Relaxed structures from a DFT study of these cases:
- a 2-atom Cu cluster on bare MgO(100)
- a single Cu adatom on bare MgO(100)
- a 3-atom Cu cluster on bare MgO(100)
- a 4-atom Cu cluster on bare MgO(100)
- a 5-atom Cu cluster on bare MgO(100)
- a 6-atom Cu cluster on bare MgO(100)

They can include metastable forms and reference structures, such as a clean host or a free molecule. Learned potentials proposed many of the starting structures, and made any amorphous part.

A slab (Cu2Mg48O48), relaxed in rev-vdW-DF2 with the first 32 atoms held:
98
Lattice="11.8655 0 0 0 11.8655 0 0 0 22.7" pbc="T T F"
O 1.465 1.476 2
O 4.431 1.476 2
O 7.398 1.476 2
O 10.364 1.476 2
Mg 2.948 2.96 2.04
Mg 5.915 2.96 2.04
Mg 8.881 2.96 2.04
Mg 11.847 2.96 2.04
O 1.465 4.443 2
O 4.431 4.443 2
O 7.398 4.443 2
O 10.364 4.443 2
Mg 2.948 5.926 2.04
Mg 5.915 5.926 2.04
Mg 8.881 5.926 2.04
Mg 11.847 5.926 2.04
O 1.465 7.409 2
O 4.431 7.409 2
O 7.398 7.409 2
O 10.364 7.409 2
Mg 2.948 8.892 2.04
Mg 5.915 8.892 2.04
Mg 8.881 8.892 2.04
Mg 11.847 8.892 2.04
O 1.465 10.376 2
O 4.431 10.376 2
O 7.398 10.376 2
O 10.364 10.376 2
Mg 2.948 11.859 2.04
Mg 5.915 11.859 2.04
Mg 8.881 11.859 2.04
Mg 11.847 11.859 2.04
Mg 1.469 1.48 4.148
Mg 4.431 1.477 4.15
Mg 7.394 1.48 4.148
O 2.949 2.961 4.148
O 5.914 2.961 4.148
O 8.88 2.959 4.148
O 11.848 2.959 4.148
Mg 4.431 4.443 4.149
Mg 10.364 4.443 4.149
O 2.949 5.925 4.148
O 5.914 5.925 4.148
O 8.88 5.926 4.149
O 11.848 5.926 4.148
Mg 1.469 7.405 4.148
Mg 4.431 7.408 4.15
Mg 7.394 7.405 4.148
O 2.948 8.891 4.148
O 5.915 8.891 4.148
Mg 4.431 10.376 4.148
Mg 10.364 10.376 4.135
O 2.948 11.86 4.149
O 5.915 11.86 4.149
Mg 10.364 1.478 4.154
Mg 1.466 4.443 4.15
Mg 7.397 4.443 4.15
Mg 10.364 7.408 4.154
O 8.887 8.898 4.161
O 11.842 8.898 4.161
Mg 1.466 10.376 4.154
Mg 7.396 10.376 4.154
O 8.887 11.853 4.161
O 11.842 11.853 4.161
Mg 0.021 0.033 6.277
Mg 8.841 0.033 6.277
O 1.474 1.485 6.292
O 4.431 1.476 6.295
O 7.389 1.485 6.292
O 10.364 1.477 6.286
Mg 2.95 2.962 6.263
Mg 5.912 2.962 6.263
Mg 8.881 2.966 6.265
Mg 11.847 2.966 6.265
O 1.465 4.443 6.295
O 4.431 4.443 6.295
O 7.398 4.443 6.295
O 10.364 4.443 6.294
Mg 2.95 5.924 6.263
Mg 5.912 5.924 6.263
Mg 8.881 5.919 6.265
Mg 11.847 5.919 6.265
O 1.474 7.401 6.292
O 4.431 7.409 6.295
O 7.389 7.401 6.292
O 10.364 7.409 6.286
Mg 0.022 8.853 6.277
Mg 2.955 8.892 6.265
Mg 5.908 8.893 6.265
Mg 8.841 8.853 6.277
O 1.466 10.375 6.286
O 4.431 10.376 6.294
O 7.397 10.376 6.286
O 10.364 10.376 6.348
Mg 2.955 11.859 6.265
Mg 5.908 11.859 6.265
Cu 10.362 10.376 8.262
Cu 10.359 10.376 10.489

A slab (Cu3Mg48O48, net moment 1 μB), relaxed in r2SCAN+rVV10 with the first 32 atoms held:
99
Lattice="11.8655 0 0 0 11.8655 0 0 0 22.7" pbc="T T F"
O 1.465 1.476 2
O 4.431 1.476 2
O 7.398 1.476 2
O 10.364 1.476 2
Mg 2.948 2.96 2.04
Mg 5.915 2.96 2.04
Mg 8.881 2.96 2.04
Mg 11.847 2.96 2.04
O 1.465 4.443 2
O 4.431 4.443 2
O 7.398 4.443 2
O 10.364 4.443 2
Mg 2.948 5.926 2.04
Mg 5.915 5.926 2.04
Mg 8.881 5.926 2.04
Mg 11.847 5.926 2.04
O 1.465 7.409 2
O 4.431 7.409 2
O 7.398 7.409 2
O 10.364 7.409 2
Mg 2.948 8.892 2.04
Mg 5.915 8.892 2.04
Mg 8.881 8.892 2.04
Mg 11.847 8.892 2.04
O 1.465 10.376 2
O 4.431 10.376 2
O 7.398 10.376 2
O 10.364 10.376 2
Mg 2.948 11.859 2.04
Mg 5.915 11.859 2.04
Mg 8.881 11.859 2.04
Mg 11.847 11.859 2.04
Mg 1.471 1.474 4.122
Mg 4.433 1.476 4.117
Mg 7.391 1.474 4.121
Mg 10.363 1.476 4.122
O 2.947 2.96 4.115
O 5.913 2.96 4.114
Mg 1.471 4.446 4.122
Mg 4.433 4.443 4.118
Mg 7.391 4.445 4.121
Mg 10.363 4.444 4.122
O 2.949 5.93 4.115
O 5.912 5.931 4.112
O 8.886 5.924 4.124
O 11.844 5.924 4.125
Mg 1.471 7.413 4.116
Mg 4.432 7.41 4.117
Mg 7.392 7.412 4.116
Mg 10.364 7.411 4.121
O 2.949 8.892 4.116
O 5.913 8.892 4.116
O 8.88 8.892 4.117
O 11.849 8.892 4.118
Mg 1.471 10.372 4.116
Mg 4.432 10.375 4.117
Mg 7.392 10.372 4.116
Mg 10.364 10.374 4.121
O 2.949 11.855 4.115
O 5.912 11.853 4.112
O 8.886 11.86 4.124
O 11.844 11.861 4.125
O 8.896 2.96 4.157
O 11.834 2.96 4.155
O 1.484 1.462 6.218
O 4.431 1.475 6.23
O 7.377 1.455 6.2
Mg 2.968 2.959 6.203
Mg 5.899 2.96 6.218
O 4.431 4.444 6.23
O 1.484 4.457 6.218
O 7.377 4.464 6.2
Mg 2.959 5.927 6.201
Mg 5.905 5.927 6.201
Mg 0.019 5.969 6.204
Mg 8.843 5.968 6.205
O 1.472 7.418 6.233
O 4.431 7.41 6.234
O 7.391 7.419 6.232
O 10.364 7.417 6.236
Mg 2.953 8.892 6.201
Mg 5.911 8.892 6.201
Mg 8.88 8.892 6.202
Mg 11.847 8.893 6.202
O 1.472 10.367 6.233
O 4.431 10.374 6.234
O 7.391 10.366 6.232
O 10.364 10.367 6.236
Mg 0.019 11.816 6.204
Mg 8.843 11.817 6.205
Mg 2.959 11.857 6.201
Mg 5.905 11.858 6.201
O 10.371 1.403 6.288
Mg 0.081 2.959 6.259
Mg 8.763 2.959 6.272
O 10.371 4.516 6.288
Cu 10.328 1.822 8.195
Cu 10.326 4.097 8.194
Cu 8.615 2.959 9.287

A slab (Cu3Mg48O48, net moment 1 μB), relaxed in r2SCAN+rVV10 with the first 32 atoms held:
99
Lattice="11.8655 0 0 0 11.8655 0 0 0 22.7" pbc="T T F"
O 1.465 1.476 2
O 4.431 1.476 2
O 7.398 1.476 2
O 10.364 1.476 2
Mg 2.948 2.96 2.04
Mg 5.915 2.96 2.04
Mg 8.881 2.96 2.04
Mg 11.847 2.96 2.04
O 1.465 4.443 2
O 4.431 4.443 2
O 7.398 4.443 2
O 10.364 4.443 2
Mg 2.948 5.926 2.04
Mg 5.915 5.926 2.04
Mg 8.881 5.926 2.04
Mg 11.847 5.926 2.04
O 1.465 7.409 2
O 4.431 7.409 2
O 7.398 7.409 2
O 10.364 7.409 2
Mg 2.948 8.892 2.04
Mg 5.915 8.892 2.04
Mg 8.881 8.892 2.04
Mg 11.847 8.892 2.04
O 1.465 10.376 2
O 4.431 10.376 2
O 7.398 10.376 2
O 10.364 10.376 2
Mg 2.948 11.859 2.04
Mg 5.915 11.859 2.04
Mg 8.881 11.859 2.04
Mg 11.847 11.859 2.04
Mg 1.461 1.482 4.12
Mg 4.431 1.481 4.115
Mg 7.402 1.482 4.12
Mg 10.364 1.478 4.117
O 2.951 2.955 4.128
O 5.912 2.955 4.128
O 8.882 2.961 4.117
O 11.847 2.961 4.117
Mg 1.462 4.446 4.118
Mg 4.431 4.444 4.122
Mg 7.4 4.446 4.118
Mg 10.364 4.444 4.119
O 2.946 5.926 4.117
O 5.917 5.926 4.117
O 8.882 5.926 4.117
O 11.846 5.926 4.117
Mg 1.462 7.406 4.118
Mg 4.431 7.408 4.122
Mg 7.4 7.406 4.118
Mg 10.364 7.408 4.119
O 2.951 8.897 4.128
O 5.912 8.897 4.128
O 8.882 8.891 4.117
O 11.846 8.891 4.117
Mg 1.461 10.37 4.12
Mg 4.431 10.371 4.115
Mg 7.402 10.37 4.12
Mg 10.364 10.374 4.117
O 2.958 11.859 4.139
O 5.905 11.859 4.139
O 8.88 11.859 4.118
O 11.848 11.859 4.118
O 1.455 1.484 6.223
O 7.408 1.483 6.223
O 10.364 1.476 6.232
Mg 2.92 3.001 6.222
Mg 5.943 3.001 6.222
Mg 8.887 2.961 6.204
Mg 11.841 2.961 6.203
O 1.458 4.45 6.232
O 4.431 4.448 6.222
O 7.405 4.45 6.232
O 10.364 4.442 6.235
Mg 2.95 5.926 6.205
Mg 5.913 5.926 6.205
Mg 8.883 5.926 6.204
Mg 11.845 5.926 6.204
O 1.458 7.402 6.232
O 4.431 7.404 6.223
O 7.405 7.402 6.232
O 10.364 7.41 6.235
Mg 2.92 8.851 6.222
Mg 5.943 8.851 6.222
Mg 8.887 8.89 6.204
Mg 11.841 8.891 6.204
O 1.455 10.369 6.223
O 7.408 10.368 6.223
O 10.364 10.376 6.232
Mg 2.867 11.859 6.217
Mg 5.995 11.859 6.218
Mg 8.895 11.859 6.202
Mg 11.833 11.859 6.202
O 4.431 1.5 6.259
O 4.431 10.351 6.259
Cu 4.436 1.249 8.192
Cu 4.43 10.603 8.191
Cu 4.439 11.857 10.065

A slab (Cu3Mg48O48, net moment 1 μB), relaxed in PBEsol with the first 32 atoms held:
99
Lattice="11.8655 0 0 0 11.8655 0 0 0 22.7" pbc="T T F"
O 1.465 1.476 2
O 4.431 1.476 2
O 7.398 1.476 2
O 10.364 1.476 2
Mg 2.948 2.96 2.04
Mg 5.915 2.96 2.04
Mg 8.881 2.96 2.04
Mg 11.847 2.96 2.04
O 1.465 4.443 2
O 4.431 4.443 2
O 7.398 4.443 2
O 10.364 4.443 2
Mg 2.948 5.926 2.04
Mg 5.915 5.926 2.04
Mg 8.881 5.926 2.04
Mg 11.847 5.926 2.04
O 1.465 7.409 2
O 4.431 7.409 2
O 7.398 7.409 2
O 10.364 7.409 2
Mg 2.948 8.892 2.04
Mg 5.915 8.892 2.04
Mg 8.881 8.892 2.04
Mg 11.847 8.892 2.04
O 1.465 10.376 2
O 4.431 10.376 2
O 7.398 10.376 2
O 10.364 10.376 2
Mg 2.948 11.859 2.04
Mg 5.915 11.859 2.04
Mg 8.881 11.859 2.04
Mg 11.847 11.859 2.04
Mg 1.47 1.474 4.136
Mg 4.433 1.476 4.132
Mg 7.392 1.474 4.135
Mg 10.363 1.476 4.136
O 2.947 2.96 4.128
O 5.914 2.96 4.128
Mg 1.47 4.445 4.136
Mg 4.433 4.443 4.132
Mg 7.391 4.445 4.135
Mg 10.363 4.443 4.136
O 2.949 5.929 4.128
O 5.912 5.931 4.126
O 8.886 5.924 4.139
O 11.844 5.923 4.14
Mg 1.471 7.412 4.13
Mg 4.432 7.41 4.131
Mg 7.392 7.412 4.13
Mg 10.364 7.411 4.135
O 2.949 8.892 4.129
O 5.913 8.892 4.129
O 8.88 8.892 4.131
O 11.849 8.892 4.131
Mg 1.471 10.372 4.13
Mg 4.432 10.375 4.131
Mg 7.392 10.373 4.13
Mg 10.364 10.374 4.135
O 2.949 11.855 4.128
O 5.912 11.854 4.126
O 8.886 11.861 4.139
O 11.844 11.862 4.14
O 8.896 2.96 4.173
O 11.833 2.96 4.171
O 1.486 1.462 6.246
O 7.375 1.454 6.229
Mg 2.968 2.959 6.229
Mg 5.899 2.96 6.244
O 1.486 4.458 6.246
O 7.375 4.465 6.229
Mg 2.959 5.928 6.226
Mg 5.904 5.928 6.227
Mg 0.019 5.969 6.233
Mg 8.842 5.968 6.232
Mg 2.953 8.892 6.227
Mg 5.91 8.892 6.227
Mg 8.88 8.892 6.228
Mg 11.847 8.893 6.228
Mg 0.019 11.816 6.233
Mg 8.843 11.817 6.232
Mg 2.959 11.857 6.226
Mg 5.905 11.857 6.227
O 10.371 1.402 6.316
O 4.431 1.475 6.261
Mg 0.082 2.959 6.288
Mg 8.762 2.959 6.301
O 4.431 4.444 6.261
O 10.371 4.518 6.316
O 1.473 7.419 6.263
O 4.431 7.41 6.264
O 7.39 7.419 6.262
O 10.364 7.417 6.264
O 1.473 10.366 6.263
O 4.431 10.374 6.264
O 7.39 10.365 6.262
O 10.364 10.367 6.264
Cu 10.328 1.82 8.219
Cu 10.327 4.099 8.218
Cu 8.617 2.959 9.311

A slab (Cu3Mg48O48, net moment 1 μB), relaxed in rev-vdW-DF2 with the first 32 atoms held:
99
Lattice="11.8655 0 0 0 11.8655 0 0 0 22.7" pbc="T T F"
O 1.465 1.476 2
O 4.431 1.476 2
O 7.398 1.476 2
O 10.364 1.476 2
Mg 2.948 2.96 2.04
Mg 5.915 2.96 2.04
Mg 8.881 2.96 2.04
Mg 11.847 2.96 2.04
O 1.465 4.443 2
O 4.431 4.443 2
O 7.398 4.443 2
O 10.364 4.443 2
Mg 2.948 5.926 2.04
Mg 5.915 5.926 2.04
Mg 8.881 5.926 2.04
Mg 11.847 5.926 2.04
O 1.465 7.409 2
O 4.431 7.409 2
O 7.398 7.409 2
O 10.364 7.409 2
Mg 2.948 8.892 2.04
Mg 5.915 8.892 2.04
Mg 8.881 8.892 2.04
Mg 11.847 8.892 2.04
O 1.465 10.376 2
O 4.431 10.376 2
O 7.398 10.376 2
O 10.364 10.376 2
Mg 2.948 11.859 2.04
Mg 5.915 11.859 2.04
Mg 8.881 11.859 2.04
Mg 11.847 11.859 2.04
Mg 4.433 1.476 4.148
O 2.948 2.96 4.145
O 5.914 2.96 4.144
Mg 4.433 4.443 4.148
O 2.949 5.929 4.145
O 5.913 5.931 4.143
Mg 1.47 7.412 4.146
Mg 4.431 7.41 4.147
Mg 7.392 7.412 4.146
O 2.949 8.892 4.146
O 5.913 8.892 4.146
O 8.88 8.892 4.147
O 11.849 8.892 4.147
Mg 1.47 10.373 4.146
Mg 4.431 10.375 4.147
Mg 7.392 10.373 4.146
O 2.949 11.856 4.145
O 5.913 11.854 4.143
Mg 1.47 1.474 4.154
Mg 7.392 1.475 4.153
Mg 10.363 1.476 4.152
O 8.895 2.96 4.189
O 11.834 2.96 4.187
Mg 1.47 4.445 4.154
Mg 7.392 4.444 4.153
Mg 10.363 4.443 4.152
O 8.886 5.924 4.154
O 11.844 5.923 4.156
Mg 10.364 7.411 4.151
Mg 10.364 10.374 4.151
O 8.886 11.861 4.154
O 11.844 11.861 4.156
O 1.484 1.463 6.278
O 4.431 1.476 6.291
O 7.379 1.457 6.263
Mg 0.076 2.959 6.326
Mg 2.967 2.959 6.265
Mg 5.9 2.96 6.279
Mg 8.77 2.959 6.34
O 4.431 4.444 6.291
O 1.484 4.456 6.278
O 7.379 4.462 6.263
Mg 2.958 5.927 6.263
Mg 5.905 5.927 6.263
Mg 0.018 5.967 6.268
Mg 8.844 5.967 6.265
O 1.472 7.418 6.293
O 4.431 7.41 6.294
O 7.391 7.418 6.293
O 10.364 7.417 6.295
Mg 2.953 8.892 6.263
Mg 5.911 8.892 6.263
Mg 8.88 8.892 6.264
Mg 11.847 8.893 6.264
O 1.472 10.367 6.293
O 4.431 10.374 6.294
O 7.391 10.366 6.293
O 10.364 10.368 6.295
Mg 0.017 11.818 6.268
Mg 8.845 11.818 6.265
Mg 2.958 11.857 6.263
Mg 5.905 11.857 6.263
O 10.369 1.409 6.353
O 10.369 4.51 6.353
Cu 10.328 1.805 8.3
Cu 10.326 4.113 8.299
Cu 8.562 2.959 9.383

A slab (Cu3Mg48O48, net moment 1 μB), relaxed in PBEsol with the first 32 atoms held:
99
Lattice="11.8655 0 0 0 11.8655 0 0 0 22.7" pbc="T T F"
O 1.465 1.476 2
O 4.431 1.476 2
O 7.398 1.476 2
O 10.364 1.476 2
Mg 2.948 2.96 2.04
Mg 5.915 2.96 2.04
Mg 8.881 2.96 2.04
Mg 11.847 2.96 2.04
O 1.465 4.443 2
O 4.431 4.443 2
O 7.398 4.443 2
O 10.364 4.443 2
Mg 2.948 5.926 2.04
Mg 5.915 5.926 2.04
Mg 8.881 5.926 2.04
Mg 11.847 5.926 2.04
O 1.465 7.409 2
O 4.431 7.409 2
O 7.398 7.409 2
O 10.364 7.409 2
Mg 2.948 8.892 2.04
Mg 5.915 8.892 2.04
Mg 8.881 8.892 2.04
Mg 11.847 8.892 2.04
O 1.465 10.376 2
O 4.431 10.376 2
O 7.398 10.376 2
O 10.364 10.376 2
Mg 2.948 11.859 2.04
Mg 5.915 11.859 2.04
Mg 8.881 11.859 2.04
Mg 11.847 11.859 2.04
Mg 1.461 1.482 4.135
Mg 4.431 1.481 4.126
Mg 7.402 1.482 4.136
Mg 10.364 1.478 4.132
O 2.951 2.955 4.142
O 5.912 2.955 4.142
O 8.882 2.962 4.13
O 11.846 2.962 4.13
Mg 1.462 4.446 4.133
Mg 4.431 4.444 4.138
Mg 7.4 4.446 4.134
Mg 10.364 4.444 4.133
O 2.946 5.926 4.13
O 5.917 5.926 4.13
O 8.883 5.926 4.13
O 11.846 5.926 4.13
Mg 1.462 7.406 4.133
Mg 4.431 7.408 4.138
Mg 7.401 7.406 4.134
Mg 10.364 7.408 4.133
O 2.951 8.897 4.142
O 5.912 8.897 4.142
O 8.882 8.89 4.13
O 11.846 8.89 4.13
Mg 1.461 10.37 4.135
Mg 4.431 10.371 4.126
Mg 7.402 10.37 4.136
Mg 10.364 10.374 4.132
O 8.88 11.859 4.13
O 11.848 11.859 4.13
O 2.959 11.859 4.156
O 5.904 11.859 4.155
Mg 8.889 2.963 6.229
Mg 11.84 2.963 6.229
Mg 2.949 5.926 6.231
Mg 5.914 5.926 6.231
Mg 8.884 5.926 6.229
Mg 11.844 5.926 6.228
Mg 8.888 8.889 6.229
Mg 11.84 8.889 6.229
Mg 2.864 11.859 6.249
Mg 5.999 11.859 6.249
Mg 8.897 11.859 6.228
Mg 11.832 11.859 6.228
O 1.451 1.485 6.253
O 4.431 1.502 6.287
O 7.412 1.485 6.253
O 10.364 1.477 6.263
Mg 2.918 3.002 6.254
Mg 5.945 3.002 6.254
O 4.431 4.45 6.254
O 10.364 4.443 6.265
O 1.456 4.451 6.263
O 7.407 4.451 6.263
O 1.456 7.401 6.263
O 4.431 7.402 6.254
O 7.407 7.401 6.263
O 10.364 7.409 6.265
Mg 2.918 8.85 6.254
Mg 5.945 8.85 6.254
O 4.431 10.35 6.287
O 1.451 10.367 6.253
O 7.412 10.367 6.253
O 10.364 10.375 6.263
Cu 4.434 1.246 8.212
Cu 4.432 10.605 8.211
Cu 4.435 11.858 10.089

A slab (Cu3Mg48O48, net moment 1 μB), relaxed in rev-vdW-DF2 with the first 32 atoms held:
99
Lattice="11.8655 0 0 0 11.8655 0 0 0 22.7" pbc="T T F"
O 1.465 1.476 2
O 4.431 1.476 2
O 7.398 1.476 2
O 10.364 1.476 2
Mg 2.948 2.96 2.04
Mg 5.915 2.96 2.04
Mg 8.881 2.96 2.04
Mg 11.847 2.96 2.04
O 1.465 4.443 2
O 4.431 4.443 2
O 7.398 4.443 2
O 10.364 4.443 2
Mg 2.948 5.926 2.04
Mg 5.915 5.926 2.04
Mg 8.881 5.926 2.04
Mg 11.847 5.926 2.04
O 1.465 7.409 2
O 4.431 7.409 2
O 7.398 7.409 2
O 10.364 7.409 2
Mg 2.948 8.892 2.04
Mg 5.915 8.892 2.04
Mg 8.881 8.892 2.04
Mg 11.847 8.892 2.04
O 1.465 10.376 2
O 4.431 10.376 2
O 7.398 10.376 2
O 10.364 10.376 2
Mg 2.948 11.859 2.04
Mg 5.915 11.859 2.04
Mg 8.881 11.859 2.04
Mg 11.847 11.859 2.04
Mg 4.431 1.481 4.143
Mg 10.364 1.478 4.148
O 8.882 2.961 4.147
O 11.846 2.961 4.147
Mg 1.462 4.446 4.149
Mg 7.4 4.446 4.149
Mg 10.364 4.444 4.149
O 2.946 5.926 4.146
O 5.917 5.926 4.146
O 8.883 5.926 4.147
O 11.846 5.926 4.147
Mg 1.462 7.406 4.149
Mg 7.4 7.406 4.149
Mg 10.364 7.408 4.149
O 8.882 8.891 4.147
O 11.846 8.891 4.147
Mg 4.431 10.371 4.143
Mg 10.364 10.374 4.148
O 8.88 11.859 4.147
O 11.848 11.859 4.147
Mg 1.461 1.482 4.151
Mg 7.402 1.482 4.152
O 2.951 2.955 4.158
O 5.912 2.955 4.158
Mg 4.431 4.444 4.154
Mg 4.431 7.408 4.153
O 2.951 8.897 4.158
O 5.912 8.897 4.158
Mg 1.461 10.37 4.152
Mg 7.402 10.37 4.152
O 2.958 11.859 4.171
O 5.905 11.859 4.171
O 1.454 1.484 6.284
O 4.431 1.496 6.319
O 7.409 1.484 6.283
O 10.364 1.477 6.293
Mg 2.92 3 6.287
Mg 5.943 3 6.287
Mg 8.888 2.962 6.266
Mg 11.841 2.962 6.266
O 4.431 4.449 6.282
O 10.364 4.443 6.295
O 1.457 4.45 6.292
O 7.406 4.45 6.292
Mg 2.949 5.926 6.267
Mg 5.913 5.926 6.267
Mg 8.884 5.926 6.266
Mg 11.844 5.926 6.266
O 1.457 7.402 6.292
O 4.431 7.403 6.282
O 7.406 7.402 6.292
O 10.364 7.409 6.295
Mg 2.92 8.852 6.287
Mg 5.943 8.852 6.287
Mg 8.888 8.89 6.266
Mg 11.841 8.89 6.266
O 1.454 10.368 6.284
O 4.431 10.355 6.32
O 7.409 10.368 6.283
O 10.364 10.375 6.293
Mg 2.869 11.859 6.282
Mg 5.993 11.859 6.282
Mg 8.895 11.859 6.265
Mg 11.833 11.859 6.265
Cu 4.434 1.27 8.291
Cu 4.431 10.583 8.291
Cu 4.432 11.859 10.191

A slab (Cu4Mg48O48), relaxed in r2SCAN+rVV10 with the first 32 atoms held:
100
Lattice="11.8655 0 0 0 11.8655 0 0 0 22.7" pbc="T T F"
O 1.465 1.476 2
O 4.431 1.476 2
O 7.398 1.476 2
O 10.364 1.476 2
Mg 2.948 2.96 2.04
Mg 5.915 2.96 2.04
Mg 8.881 2.96 2.04
Mg 11.847 2.96 2.04
O 1.465 4.443 2
O 4.431 4.443 2
O 7.398 4.443 2
O 10.364 4.443 2
Mg 2.948 5.926 2.04
Mg 5.915 5.926 2.04
Mg 8.881 5.926 2.04
Mg 11.847 5.926 2.04
O 1.465 7.409 2
O 4.431 7.409 2
O 7.398 7.409 2
O 10.364 7.409 2
Mg 2.948 8.892 2.04
Mg 5.915 8.892 2.04
Mg 8.881 8.892 2.04
Mg 11.847 8.892 2.04
O 1.465 10.376 2
O 4.431 10.376 2
O 7.398 10.376 2
O 10.364 10.376 2
Mg 2.948 11.859 2.04
Mg 5.915 11.859 2.04
Mg 8.881 11.859 2.04
Mg 11.847 11.859 2.04
Mg 1.465 1.477 4.113
Mg 4.426 1.479 4.117
Mg 7.398 1.474 4.122
Mg 10.37 1.478 4.118
O 2.946 2.965 4.109
O 5.921 2.955 4.125
O 8.875 2.956 4.125
O 11.85 2.965 4.109
Mg 1.465 4.444 4.113
Mg 4.426 4.446 4.114
Mg 7.398 4.444 4.12
Mg 10.369 4.446 4.115
O 2.947 5.926 4.113
O 5.914 5.926 4.115
O 8.881 5.926 4.115
O 11.848 5.926 4.113
Mg 1.465 7.408 4.113
Mg 4.426 7.406 4.114
Mg 7.398 7.409 4.12
Mg 10.369 7.406 4.115
O 2.946 8.886 4.109
O 5.921 8.897 4.125
O 8.875 8.897 4.125
O 11.85 8.886 4.109
Mg 1.465 10.375 4.113
Mg 4.425 10.373 4.117
Mg 7.398 10.379 4.122
Mg 10.37 10.373 4.118
O 2.947 11.859 4.109
O 11.848 11.859 4.109
O 5.93 11.859 4.155
O 8.865 11.859 4.156
O 1.465 1.477 6.226
O 4.404 1.497 6.195
O 10.391 1.497 6.195
Mg 2.938 2.961 6.192
Mg 5.875 2.998 6.204
Mg 8.92 2.998 6.204
Mg 11.858 2.961 6.192
O 1.465 4.444 6.229
O 7.398 4.448 6.235
O 4.424 4.453 6.229
O 10.371 4.452 6.23
Mg 2.944 5.926 6.195
Mg 5.914 5.926 6.197
Mg 8.881 5.926 6.198
Mg 11.851 5.926 6.195
O 1.465 7.408 6.229
O 4.424 7.4 6.229
O 7.398 7.404 6.235
O 10.371 7.4 6.23
Mg 2.937 8.891 6.192
Mg 5.875 8.855 6.204
Mg 8.92 8.854 6.204
Mg 11.858 8.891 6.192
O 1.465 10.374 6.226
O 4.404 10.355 6.195
O 10.391 10.355 6.195
Mg 0 11.859 6.199
Mg 2.93 11.859 6.199
O 7.398 1.54 6.299
O 7.398 10.313 6.299
Mg 5.799 11.859 6.271
Mg 8.997 11.859 6.271
Cu 7.398 1.15 8.21
Cu 7.398 10.701 8.21
Cu 5.606 11.858 9.148
Cu 9.189 11.859 9.148

A slab (Cu4Mg48O48), relaxed in r2SCAN+rVV10 with the first 32 atoms held:
100
Lattice="11.8655 0 0 0 11.8655 0 0 0 22.7" pbc="T T F"
O 1.465 1.476 2
O 4.431 1.476 2
O 7.398 1.476 2
O 10.364 1.476 2
Mg 2.948 2.96 2.04
Mg 5.915 2.96 2.04
Mg 8.881 2.96 2.04
Mg 11.847 2.96 2.04
O 1.465 4.443 2
O 4.431 4.443 2
O 7.398 4.443 2
O 10.364 4.443 2
Mg 2.948 5.926 2.04
Mg 5.915 5.926 2.04
Mg 8.881 5.926 2.04
Mg 11.847 5.926 2.04
O 1.465 7.409 2
O 4.431 7.409 2
O 7.398 7.409 2
O 10.364 7.409 2
Mg 2.948 8.892 2.04
Mg 5.915 8.892 2.04
Mg 8.881 8.892 2.04
Mg 11.847 8.892 2.04
O 1.465 10.376 2
O 4.431 10.376 2
O 7.398 10.376 2
O 10.364 10.376 2
Mg 2.948 11.859 2.04
Mg 5.915 11.859 2.04
Mg 8.881 11.859 2.04
Mg 11.847 11.859 2.04
O 5.917 -0.001 4.112
O 8.878 -0.001 4.112
Mg 1.465 1.477 4.122
Mg 4.436 1.479 4.116
Mg 7.398 1.478 4.115
Mg 10.359 1.479 4.116
O 2.949 2.96 4.119
O 5.915 2.96 4.116
O 8.88 2.96 4.116
O 11.847 2.96 4.119
Mg 1.465 4.442 4.122
Mg 4.436 4.44 4.116
Mg 7.398 4.442 4.116
Mg 10.359 4.44 4.117
O 2.943 5.929 4.127
O 5.917 5.92 4.112
O 8.878 5.92 4.112
O 11.853 5.929 4.127
Mg 1.465 7.411 4.126
Mg 4.437 7.407 4.12
Mg 7.398 7.408 4.116
Mg 10.358 7.407 4.12
O 5.916 8.892 4.112
O 8.879 8.892 4.112
Mg 1.465 10.373 4.125
Mg 4.437 10.378 4.12
Mg 7.398 10.377 4.115
Mg 10.358 10.378 4.12
O 2.942 11.855 4.127
O 11.853 11.856 4.127
O 2.934 8.892 4.159
O 11.862 8.892 4.16
Mg 2.987 0.032 6.21
Mg 11.808 0.032 6.209
O 1.465 1.483 6.239
O 4.439 1.486 6.235
O 7.397 1.478 6.234
O 10.357 1.486 6.235
Mg 2.948 2.959 6.203
Mg 5.918 2.96 6.201
Mg 8.877 2.96 6.201
Mg 11.847 2.96 6.203
O 1.465 4.437 6.239
O 4.439 4.433 6.234
O 7.398 4.441 6.234
O 10.357 4.433 6.235
Mg 2.987 5.887 6.209
Mg 5.926 5.924 6.198
Mg 8.87 5.924 6.198
Mg 11.808 5.887 6.209
O 4.46 7.388 6.201
O 7.398 7.409 6.231
O 10.335 7.387 6.199
Mg 5.933 8.892 6.204
Mg 8.863 8.893 6.205
O 4.459 10.397 6.201
O 7.397 10.376 6.231
O 10.335 10.398 6.2
Mg 5.925 11.861 6.198
Mg 8.87 11.861 6.198
O 1.466 7.341 6.298
Mg 3.066 8.892 6.281
Mg 11.729 8.893 6.28
O 1.465 10.443 6.299
Cu 1.464 7.734 8.21
Cu 1.464 10.049 8.21
Cu 3.266 8.892 9.147
Cu 11.516 8.892 9.126
